Relaxed structures: Mg3CTe

In Mg3CTe, a fraction x of the C atoms was replaced by Si. Every composition used one cell of 10 atoms with 2 of these sites, and the atoms and the lattice relaxed.

Mg3CTe (Pm-3m), relaxed in r2SCAN (VASP):
{"group": "Pm-3m", "cell": {"a": 4.467}, "sites": [["C", "1a", 0, 0, 0], ["Mg", "3d", 0, 0, 0.5], ["Te", "1b", 0.5, 0.5, 0.5]]}

Mg3CTe (Pm-3m), relaxed in LDA (VASP):
{"group": "Pm-3m", "cell": {"a": 4.418}, "sites": [["C", "1a", 0, 0, 0], ["Mg", "3d", 0, 0, 0.5], ["Te", "1b", 0.5, 0.5, 0.5]]}

Mg3CTe (Pm-3m), relaxed in revTPSS (VASP):
{"group": "Pm-3m", "cell": {"a": 4.484}, "sites": [["C", "1a", 0, 0, 0], ["Mg", "3d", 0, 0, 0.5], ["Te", "1b", 0.5, 0.5, 0.5]]}

Mg6SiCTe2 (Fm-3m), unstable to distortion according to a learned potential, relaxed in PBEsol (GPAW):
{"group": "Fm-3m", "cell": {"a": 9.432}, "sites": [["C", "4b", 0, 0, 0.5], ["Mg", "24e", 0, 0, 0.269], ["Si", "4a", 0, 0, 0], ["Te", "8c", 0.25, 0.25, 0.25]]}

Mg6SiCTe2 (Fm-3m), unstable to distortion according to a learned potential, relaxed in LDA (VASP):
{"group": "Fm-3m", "cell": {"a": 9.353}, "sites": [["C", "4b", 0, 0, 0.5], ["Mg", "24e", 0, 0, 0.2694], ["Si", "4a", 0, 0, 0], ["Te", "8c", 0.25, 0.25, 0.25]]}

Mg6SiCTe2 (Fm-3m), unstable to distortion according to a learned potential, relaxed in revTPSS (VASP):
{"group": "Fm-3m", "cell": {"a": 9.482}, "sites": [["C", "4b", 0, 0, 0.5], ["Mg", "24e", 0, 0, 0.2689], ["Si", "4a", 0, 0, 0], ["Te", "8c", 0.25, 0.25, 0.25]]}

Mg3SiTe (Pm-3m), relaxed in r2SCAN (VASP):
{"group": "Pm-3m", "cell": {"a": 5.018}, "sites": [["Mg", "3d", 0, 0, 0.5], ["Si", "1a", 0, 0, 0], ["Te", "1b", 0.5, 0.5, 0.5]]}

Mg3SiTe (Pm-3m), relaxed in PBEsol (GPAW):
{"group": "Pm-3m", "cell": {"a": 4.997}, "sites": [["Mg", "3d", 0, 0, 0.5], ["Si", "1a", 0, 0, 0], ["Te", "1b", 0.5, 0.5, 0.5]]}
